Relaxed structures from a DFT study of SiMe3(NMe2) adsorbed on bare Al(111)

They can include metastable forms and reference structures, such as a clean host or a free molecule. Learned potentials proposed many of the starting structures, and made any amorphous part.

A slab (Al64C5H15NSi), relaxed in r2SCAN+rVV10 with the first 32 atoms held:
86
Lattice="11.281 0 0 -5.6405 9.7697 0 0 0 28" pbc="T T F"
Al 0 1.628 5
Al 2.82 1.628 5
Al 5.641 1.628 5
Al 8.461 1.628 5
Al -1.41 4.071 5
Al 1.41 4.071 5
Al 4.23 4.071 5
Al 7.051 4.071 5
Al -2.82 6.513 5
Al 0 6.513 5
Al 2.82 6.513 5
Al 5.641 6.513 5
Al -4.23 8.956 5
Al -1.41 8.956 5
Al 1.41 8.956 5
Al 4.23 8.956 5
Al 1.41 0.814 7.303
Al 4.23 0.814 7.303
Al 7.051 0.814 7.303
Al 9.871 0.814 7.303
Al 0 3.257 7.303
Al 2.82 3.257 7.303
Al 5.641 3.257 7.303
Al 8.461 3.257 7.303
Al -1.41 5.699 7.303
Al 1.41 5.699 7.303
Al 4.23 5.699 7.303
Al 7.051 5.699 7.303
Al -2.82 8.141 7.303
Al 0 8.141 7.303
Al 2.82 8.141 7.303
Al 5.641 8.141 7.303
Al 2.812 0.007 9.61
Al 5.628 0.01 9.609
Al 1.399 2.446 9.625
Al 4.223 2.446 9.619
Al 9.854 2.449 9.624
Al 7.035 2.45 9.611
Al -0.016 4.895 9.627
Al 2.811 4.889 9.617
Al 5.629 4.892 9.617
Al 8.439 4.896 9.624
Al -1.429 7.338 9.625
Al 1.392 7.339 9.625
Al 7.041 7.332 9.617
Al 4.22 7.361 9.622
Al 2.827 9.765 9.635
Al 5.605 9.763 9.624
Al -0.03 1.613 11.932
Al 2.809 1.635 11.945
Al 5.622 1.641 11.919
Al 8.448 1.619 11.924
Al -1.437 4.086 11.946
Al 4.219 4.084 11.942
Al -2.842 6.527 11.947
Al 2.808 6.546 11.908
Al 5.608 6.551 11.912
Al -4.269 8.971 11.891
Al -1.428 8.972 11.946
Al 1.419 8.963 11.931
Al 1.392 4.079 11.966
Al 7.027 4.083 11.95
Al -0.024 6.529 11.963
Al 4.192 8.986 12.651
H 7.015 0.774 14.578
H 9.878 2.245 14.642
H 4.467 6.706 14.625
H 6.353 8.139 14.672
H 0.546 0.119 14.872
N 4.352 8.812 14.855
H 2.852 7.31 15.016
C 3.916 7.438 15.222
C 5.797 8.923 15.192
H 1.209 8.978 15.37
C 7.255 0.216 15.485
C 9.82 1.928 15.686
Si 9.068 0.242 15.887
H -0.46 1.992 16.118
H 9.188 2.652 16.209
H 6.723 0.69 16.316
H 4.111 7.238 16.28
H 5.959 8.801 16.269
C 3.604 9.489 17.678
H 3.041 8.583 17.909
H 4.636 9.344 18.003
H 8.827 0.522 18.292

A slab (Al64C5H15NSi), relaxed in r2SCAN+rVV10 with the first 32 atoms held:
86
Lattice="11.281 0 0 -5.6405 9.7697 0 0 0 28" pbc="T T F"
Al 0 1.628 5
Al 2.82 1.628 5
Al 5.641 1.628 5
Al 8.461 1.628 5
Al -1.41 4.071 5
Al 1.41 4.071 5
Al 4.23 4.071 5
Al 7.051 4.071 5
Al -2.82 6.513 5
Al 0 6.513 5
Al 2.82 6.513 5
Al 5.641 6.513 5
Al -4.23 8.956 5
Al -1.41 8.956 5
Al 1.41 8.956 5
Al 4.23 8.956 5
Al 1.41 0.814 7.303
Al 4.23 0.814 7.303
Al 7.051 0.814 7.303
Al 9.871 0.814 7.303
Al 0 3.257 7.303
Al 2.82 3.257 7.303
Al 5.641 3.257 7.303
Al 8.461 3.257 7.303
Al -1.41 5.699 7.303
Al 1.41 5.699 7.303
Al 4.23 5.699 7.303
Al 7.051 5.699 7.303
Al -2.82 8.141 7.303
Al 0 8.141 7.303
Al 2.82 8.141 7.303
Al 5.641 8.141 7.303
Al 2.821 0.004 9.619
Al 5.626 0.005 9.624
Al 8.441 0.007 9.623
Al 11.272 0.006 9.613
Al 1.403 2.447 9.618
Al 4.223 2.447 9.615
Al 7.031 2.452 9.628
Al 9.856 2.453 9.624
Al -0.017 4.896 9.614
Al 2.814 4.919 9.625
Al 5.634 4.887 9.624
Al 8.441 4.895 9.628
Al -1.425 7.342 9.612
Al 1.42 7.326 9.628
Al 4.197 7.318 9.625
Al 7.04 7.328 9.606
Al 2.814 1.64 11.942
Al 8.438 1.642 11.947
Al 1.402 4.11 11.906
Al 4.206 4.097 11.916
Al -2.84 6.527 11.947
Al -0.002 6.53 11.895
Al 5.594 6.517 11.912
Al 1.399 8.945 11.939
Al 4.204 8.942 11.916
Al -4.237 8.962 11.914
Al -0.013 1.639 11.961
Al 5.623 1.636 11.958
Al -1.432 4.087 11.956
Al 7.033 4.081 11.959
Al -1.424 8.966 11.95
Al 2.814 6.539 12.639
H 2.386 4.288 14.626
H 5.74 7.939 14.551
H 0.611 5.856 14.683
H 2.923 9.55 14.651
N 2.657 6.38 14.85
H 0.907 7.59 14.872
H 4.041 4.771 15.011
C 2.991 4.978 15.22
C 1.226 6.6 15.195
H 5.804 6.335 15.28
C 5.475 7.365 15.441
C 3.029 9.241 15.693
Si 3.675 7.509 15.874
H 9.379 0.158 16.163
H 2.064 9.375 16.186
H 2.784 4.797 16.279
H 1.063 6.496 16.273
H 6.055 7.766 16.277
C 3.493 6.987 17.665
H 4.007 6.05 17.884
H 2.459 6.898 18.004
H 3.964 7.762 18.278

A slab (Al64C5H15NSi), relaxed in r2SCAN+rVV10 with the first 32 atoms held:
86
Lattice="11.281 0 0 -5.6405 9.7697 0 0 0 28" pbc="T T F"
Al 0 1.628 5
Al 2.82 1.628 5
Al 5.641 1.628 5
Al 8.461 1.628 5
Al -1.41 4.071 5
Al 1.41 4.071 5
Al 4.23 4.071 5
Al 7.051 4.071 5
Al -2.82 6.513 5
Al 0 6.513 5
Al 2.82 6.513 5
Al 5.641 6.513 5
Al -4.23 8.956 5
Al -1.41 8.956 5
Al 1.41 8.956 5
Al 4.23 8.956 5
Al 1.41 0.814 7.303
Al 4.23 0.814 7.303
Al 7.051 0.814 7.303
Al 9.871 0.814 7.303
Al 0 3.257 7.303
Al 2.82 3.257 7.303
Al 5.641 3.257 7.303
Al 8.461 3.257 7.303
Al -1.41 5.699 7.303
Al 1.41 5.699 7.303
Al 4.23 5.699 7.303
Al 7.051 5.699 7.303
Al -2.82 8.141 7.303
Al 0 8.141 7.303
Al 2.82 8.141 7.303
Al 5.641 8.141 7.303
Al 2.817 0.004 9.621
Al 5.622 0.006 9.612
Al 8.445 0.009 9.619
Al 11.27 0.003 9.618
Al 1.403 2.444 9.618
Al 4.22 2.451 9.62
Al 7.031 2.451 9.622
Al 9.856 2.451 9.626
Al -0.017 4.896 9.615
Al 2.814 4.918 9.629
Al 5.628 4.89 9.618
Al 8.445 4.897 9.622
Al -1.423 7.339 9.617
Al 1.417 7.323 9.623
Al 4.195 7.319 9.632
Al 7.041 7.331 9.613
Al 5.623 1.636 11.95
Al 1.405 4.092 11.897
Al 4.192 4.099 11.933
Al 7.037 4.077 11.925
Al 0.01 6.525 11.918
Al 5.598 6.527 11.914
Al 1.399 8.948 11.901
Al 4.19 8.941 11.929
Al -4.24 8.957 11.931
Al -1.421 8.961 11.945
Al -0.017 1.631 11.963
Al 2.812 1.632 11.951
Al 8.437 1.639 11.958
Al -1.429 4.084 11.954
Al -2.834 6.524 11.951
Al 2.823 6.514 12.637
H 5.757 5.094 14.578
H 0.83 5.367 14.635
H 5.323 8.248 14.616
H 0.884 7.731 14.669
N 2.605 6.507 14.85
H 2.391 8.623 14.91
H 2.276 4.407 14.965
C 1.759 5.336 15.208
C 1.837 7.732 15.204
H 4.569 4.051 15.356
C 5.154 4.966 15.478
C 5.066 8.046 15.658
Si 4.124 6.46 15.874
H 4.527 8.911 16.051
H 6.006 7.963 16.212
H 5.842 4.803 16.315
H 1.509 5.349 16.273
H 1.628 7.766 16.278
C 3.608 6.318 17.671
H 3.187 5.341 17.914
H 2.904 7.085 17.997
H 4.511 6.436 18.277

A slab (Al64C5H15NSi), relaxed in rev-vdW-DF2 with the first 32 atoms held:
86
Lattice="11.4311 0 0 -5.7155 9.8996 0 0 0 28.3724" pbc="T T F"
Al 0 1.65 5.066
Al 2.857 1.65 5.066
Al 5.716 1.65 5.066
Al 8.573 1.65 5.066
Al -1.429 4.125 5.066
Al 1.429 4.125 5.066
Al 4.286 4.125 5.066
Al 7.145 4.125 5.066
Al -2.857 6.6 5.066
Al 0 6.6 5.066
Al 2.857 6.6 5.066
Al 5.716 6.6 5.066
Al -4.286 9.075 5.066
Al -1.429 9.075 5.066
Al 1.429 9.075 5.066
Al 4.286 9.075 5.066
Al 1.429 0.825 7.4
Al 4.286 0.825 7.4
Al 7.145 0.825 7.4
Al 10.002 0.825 7.4
Al 0 3.3 7.4
Al 2.858 3.3 7.4
Al 5.716 3.3 7.4
Al 8.573 3.3 7.4
Al -1.429 5.775 7.4
Al 1.429 5.775 7.4
Al 4.286 5.775 7.4
Al 7.145 5.775 7.4
Al -2.857 8.249 7.4
Al 0 8.249 7.4
Al 2.858 8.249 7.4
Al 5.716 8.249 7.4
Al 7.147 2.472 9.74
Al 2.87 4.935 9.746
Al 5.727 4.944 9.748
Al -4.274 7.416 9.749
Al -2.843 9.893 9.739
Al 0.007 9.896 9.738
Al -1.423 2.467 9.752
Al 1.443 2.466 9.756
Al 4.301 2.465 9.753
Al 0.005 4.946 9.759
Al 8.572 4.949 9.759
Al -1.427 7.421 9.761
Al 1.431 7.42 9.753
Al 4.298 7.452 9.754
Al 2.885 9.881 9.755
Al 5.696 9.876 9.756
Al 0.008 1.6 12.092
Al 2.886 1.631 12.121
Al 5.739 1.637 12.092
Al 8.598 1.608 12.078
Al -1.417 4.114 12.116
Al 1.451 4.106 12.14
Al 4.316 4.115 12.117
Al 7.159 4.115 12.129
Al -2.844 6.592 12.131
Al 0.015 6.59 12.138
Al 2.887 6.612 12.062
Al 5.716 6.622 12.082
Al -4.29 9.069 12.054
Al -1.404 9.066 12.123
Al 1.486 9.058 12.087
Al 4.294 9.081 12.833
H 7.212 0.623 14.697
H 10.012 2.215 14.742
H 4.52 6.774 14.812
H 6.444 8.165 14.839
H 0.608 0.024 15.097
N 4.455 8.887 15.068
H 2.902 7.422 15.176
C 3.971 7.519 15.41
C 5.908 8.951 15.395
C 7.44 0.186 15.682
H 1.3 9.071 15.708
C 10.012 1.919 15.802
Si 9.263 0.231 16.081
H -0.388 1.99 16.178
H 9.406 2.662 16.348
H 6.909 0.786 16.44
H 4.136 7.296 16.478
H 6.082 8.792 16.473
C 3.759 9.67 17.894
H 3.26 8.725 18.156
H 4.81 9.605 18.211
H 9.003 0.563 18.497

A slab (Al64C5H15NSi), relaxed in vdW-DF2 with the first 32 atoms held:
86
Lattice="11.5698 0 0 -5.7849 10.0198 0 0 0 28.7168" pbc="T T F"
Al 0 1.67 5.128
Al 2.892 1.67 5.128
Al 5.785 1.67 5.128
Al 8.678 1.67 5.128
Al -1.446 4.175 5.128
Al 1.446 4.175 5.128
Al 4.338 4.175 5.128
Al 7.231 4.175 5.128
Al -2.892 6.68 5.128
Al 0 6.68 5.128
Al 2.892 6.68 5.128
Al 5.785 6.68 5.128
Al -4.338 9.185 5.128
Al -1.446 9.185 5.128
Al 1.446 9.185 5.128
Al 4.338 9.185 5.128
Al 1.446 0.835 7.49
Al 4.338 0.835 7.49
Al 7.231 0.835 7.49
Al 10.124 0.835 7.49
Al 0 3.34 7.49
Al 2.892 3.34 7.49
Al 5.785 3.34 7.49
Al 8.678 3.34 7.49
Al -1.446 5.845 7.49
Al 1.446 5.845 7.49
Al 4.338 5.845 7.49
Al 7.231 5.845 7.49
Al -2.892 8.349 7.49
Al 0 8.349 7.49
Al 2.892 8.349 7.49
Al 5.785 8.349 7.49
Al -1.424 2.482 9.881
Al 1.475 2.491 9.882
Al 4.368 2.486 9.864
Al 7.244 2.494 9.855
Al -2.882 5.003 9.874
Al 0.02 4.996 9.887
Al 2.916 4.985 9.875
Al 5.81 5.003 9.866
Al -4.323 7.504 9.879
Al -1.434 7.501 9.874
Al 1.47 7.501 9.883
Al 4.362 7.533 9.882
Al -2.87 10.001 9.858
Al 0.019 10.009 9.852
Al 2.927 9.997 9.871
Al 5.78 9.99 9.884
Al 5.82 1.648 12.24
Al 8.705 1.612 12.245
Al -4.335 9.165 12.239
Al 0.018 1.589 12.278
Al 2.941 1.635 12.276
Al -1.415 4.146 12.282
Al 1.489 4.139 12.32
Al 4.39 4.155 12.273
Al 7.261 4.16 12.275
Al -2.864 6.662 12.281
Al 0.036 6.655 12.303
Al 2.951 6.691 12.254
Al 5.795 6.707 12.266
Al -1.404 9.162 12.267
Al 1.519 9.168 12.253
Al 4.356 9.178 13.171
H 7.33 0.253 15.124
H 9.981 2.154 15.143
H 4.631 6.861 15.313
H 6.537 8.314 15.316
N 4.53 8.97 15.635
H 0.599 0.022 15.653
H 3.012 7.462 15.686
C 4.069 7.568 15.928
C 6.006 9.054 15.918
C 7.536 0.05 16.177
C 10.03 1.915 16.208
H 1.342 9.084 16.416
H -0.505 2.048 16.534
Si 9.367 0.195 16.595
H 9.421 2.655 16.737
H 6.982 0.787 16.767
H 4.227 7.305 16.981
H 6.224 8.856 16.975
C 3.816 9.868 18.446
H 3.433 8.888 18.74
H 4.864 9.926 18.752
H 9.053 0.599 19.023

The free adsorbate (C5H15NSi), relaxed in rev-vdW-DF2:
22
C5H15NSi
Si 0.439 0.265 -0.395
C 0.951 -0.819 -1.84
H 0.112 -0.991 -2.53
H 1.758 -0.327 -2.404
H 1.333 -1.798 -1.516
C 0.01 1.989 -1.004
H 0.848 2.393 -1.594
H -0.174 2.693 -0.18
H -0.881 1.977 -1.649
C 1.882 0.39 0.812
H 1.624 1.02 1.678
H 2.772 0.831 0.335
H 2.168 -0.602 1.195
C -1.028 -1.853 0.634
N -0.984 -0.43 0.34
C -1.754 0.342 1.3
H -0.479 -2.425 -0.125
H -2.073 -2.213 0.633
H -0.598 -2.101 1.629
H -1.746 1.409 1.039
H -1.375 0.241 2.34
H -2.808 0.008 1.304

The free adsorbate (C5H15NSi), relaxed in vdW-DF2:
22
C5H15NSi
Si 0.442 0.268 -0.401
C 0.961 -0.823 -1.857
H 0.13 -0.992 -2.546
H 1.766 -0.338 -2.417
H 1.336 -1.798 -1.535
C 0.014 2.006 -1.016
H 0.848 2.41 -1.598
H -0.175 2.703 -0.196
H -0.869 1.995 -1.659
C 1.896 0.394 0.817
H 1.638 1.019 1.678
H 2.781 0.831 0.346
H 2.179 -0.591 1.199
C -1.038 -1.873 0.642
N -0.99 -0.432 0.341
C -1.771 0.346 1.317
H -0.495 -2.443 -0.111
H -2.076 -2.224 0.643
H -0.609 -2.114 1.629
H -1.766 1.405 1.058
H -1.388 0.242 2.345
H -2.814 0.008 1.321
